Relaxed structures: I41/amd Sn(110) on Pm-3m ZrRu(100)

4 cells of Sn(110) on 5 of ZrRu(100), with [001] along [010]; the film is strained by +2.2% and −1.4% in the plane and +0.0% along its normal. The learned potential PET-MAD placed the film on the substrate, for up to three pairs of terminations. DFT then relaxed up to 6 Å on each side of the interface, with the rest of the substrate held and the rest of the film rigid, and the same atoms of each slab alone.

The interface (Ru20Sn24Zr20), relaxed in r2SCAN+rVV10:
64
Lattice="3.2541 0 0 0 16.2705 0 0 0 38.4" pbc="T T F"
Zr 0 0.003 7.453
Zr 0 3.257 7.453
Zr 0 6.511 7.453
Zr 0 9.765 7.453
Zr 0 13.019 7.453
Ru 1.626 1.625 9.006
Ru 1.626 4.879 9.006
Ru 1.626 8.133 9.006
Ru 1.626 11.388 9.006
Ru 1.626 14.642 9.006
Zr 0.004 0.003 10.698
Zr 0.004 3.257 10.698
Zr 0.004 6.511 10.698
Zr 0.004 9.765 10.698
Zr 0.004 13.019 10.698
Ru 1.627 1.627 12.319
Ru 1.627 4.881 12.319
Ru 1.627 8.135 12.319
Ru 1.627 11.389 12.319
Ru 1.627 14.643 12.319
Zr 0.001 3.252 13.938
Zr 0.001 6.511 13.941
Zr 0.003 16.265 13.937
Zr 0.001 9.763 13.957
Zr 0.003 13.011 13.956
Ru 1.634 1.619 15.525
Ru 1.629 4.884 15.537
Ru 1.628 8.141 15.562
Ru 1.633 11.386 15.576
Ru 1.637 14.629 15.552
Zr 0.007 3.247 17.195
Zr 3.25 6.507 17.196
Zr 0.005 9.77 17.248
Zr 0.016 13.004 17.247
Zr 0.02 16.257 17.187
Ru 1.651 1.615 18.699
Ru 1.616 4.874 18.744
Ru 1.615 8.142 18.794
Ru 1.645 11.392 18.847
Ru 1.657 14.624 18.779
Sn 3.245 6.5 20.331
Sn 0.02 16.257 20.334
Sn 0.017 3.225 20.407
Sn 0.005 9.749 20.468
Sn 0.048 13.043 20.492
Sn 0.186 1.348 22.881
Sn 2.815 5.801 23.066
Sn 0.03 10.108 23.403
Sn 0.202 13.099 23.512
Sn 1.791 15.69 24.704
Sn 1.218 7.709 24.767
Sn 3.148 3.529 24.859
Sn 2.291 1.516 26.853
Sn 0.664 5.584 26.853
Sn 2.291 9.651 26.853
Sn 0.664 13.719 26.853
Sn 1.477 3.55 28.976
Sn 3.104 7.617 28.976
Sn 1.477 11.685 28.976
Sn 3.104 15.753 28.976
Sn 0.671 1.512 30.978
Sn 2.298 5.58 30.978
Sn 0.671 9.647 30.978
Sn 2.298 13.715 30.978

The strained slab of I41/amd Sn(110) alone (Sn24), relaxed in r2SCAN+rVV10:
24
Lattice="3.2541 0 0 0 16.2705 0 0 0 24" pbc="T T F"
Sn 1.699 3.254 6.889
Sn 0.083 7.312 6.894
Sn 1.701 11.386 6.889
Sn 0.078 15.451 6.891
Sn 0.131 1.42 8.822
Sn 1.765 5.486 8.826
Sn 0.131 9.556 8.821
Sn 1.763 13.622 8.824
Sn 3.171 3.562 10.938
Sn 1.547 7.631 10.938
Sn 3.18 11.696 10.94
Sn 1.549 15.766 10.938
Sn 1.827 1.695 12.993
Sn 0.2 5.762 12.993
Sn 1.827 9.83 12.993
Sn 0.2 13.898 12.993
Sn 1.013 3.728 15.116
Sn 2.64 7.796 15.116
Sn 1.013 11.864 15.116
Sn 2.64 15.931 15.116
Sn 0.207 1.691 17.119
Sn 1.834 5.758 17.119
Sn 0.207 9.826 17.119
Sn 1.834 13.894 17.119

The interface (Ru20Sn24Zr20), relaxed in r2SCAN+rVV10:
64
Lattice="3.2541 0 0 0 16.2705 0 0 0 38.4" pbc="T T F"
Ru 1.625 1.621 7.332
Ru 1.625 4.875 7.332
Ru 1.625 8.129 7.332
Ru 1.625 11.383 7.332
Ru 1.625 14.637 7.332
Zr 3.253 3.247 8.584
Zr 3.253 6.502 8.584
Zr 3.253 9.756 8.584
Zr 3.253 13.01 8.584
Zr 3.253 16.264 8.584
Ru 1.626 1.624 10.318
Ru 1.626 4.878 10.318
Ru 1.626 8.133 10.318
Ru 1.626 11.387 10.318
Ru 1.626 14.641 10.318
Zr 0 0 11.876
Zr 0 3.254 11.876
Zr 0 6.508 11.876
Zr 0 9.762 11.876
Zr 0 13.016 11.876
Ru 1.639 1.63 13.525
Ru 1.637 4.88 13.524
Ru 1.637 8.132 13.526
Ru 1.64 11.387 13.524
Ru 1.641 14.645 13.526
Zr 0.022 0.004 15.129
Zr 0.02 3.256 15.141
Zr 0.016 6.505 15.134
Zr 0.02 9.756 15.136
Zr 0.025 13.016 15.132
Ru 1.665 11.38 16.744
Ru 1.657 1.638 16.753
Ru 1.645 4.879 16.751
Ru 1.649 8.121 16.758
Ru 1.668 14.645 16.75
Zr 0.045 0.021 18.369
Zr 0.045 3.295 18.422
Zr 0.011 6.463 18.394
Zr 0.038 9.754 18.397
Zr 0.08 12.986 18.384
Sn 1.678 1.661 20.448
Sn 1.637 8.062 20.448
Sn 1.68 14.668 20.453
Sn 1.737 11.369 20.592
Sn 1.673 4.891 20.839
Sn 2.146 13.351 23.032
Sn 1.454 9.245 23.086
Sn 1.565 1.599 23.322
Sn 0.033 3.639 24.931
Sn 2.762 7.299 25
Sn 2.239 15.577 24.993
Sn 0.945 11.433 25.062
Sn 2.976 1.399 27.071
Sn 1.349 5.466 27.071
Sn 2.976 9.534 27.071
Sn 1.349 13.602 27.071
Sn 2.162 3.432 29.194
Sn 0.535 7.5 29.194
Sn 2.162 11.568 29.194
Sn 0.535 15.635 29.194
Sn 1.356 1.395 31.196
Sn 2.983 5.462 31.196
Sn 1.356 9.53 31.196
Sn 2.983 13.598 31.196
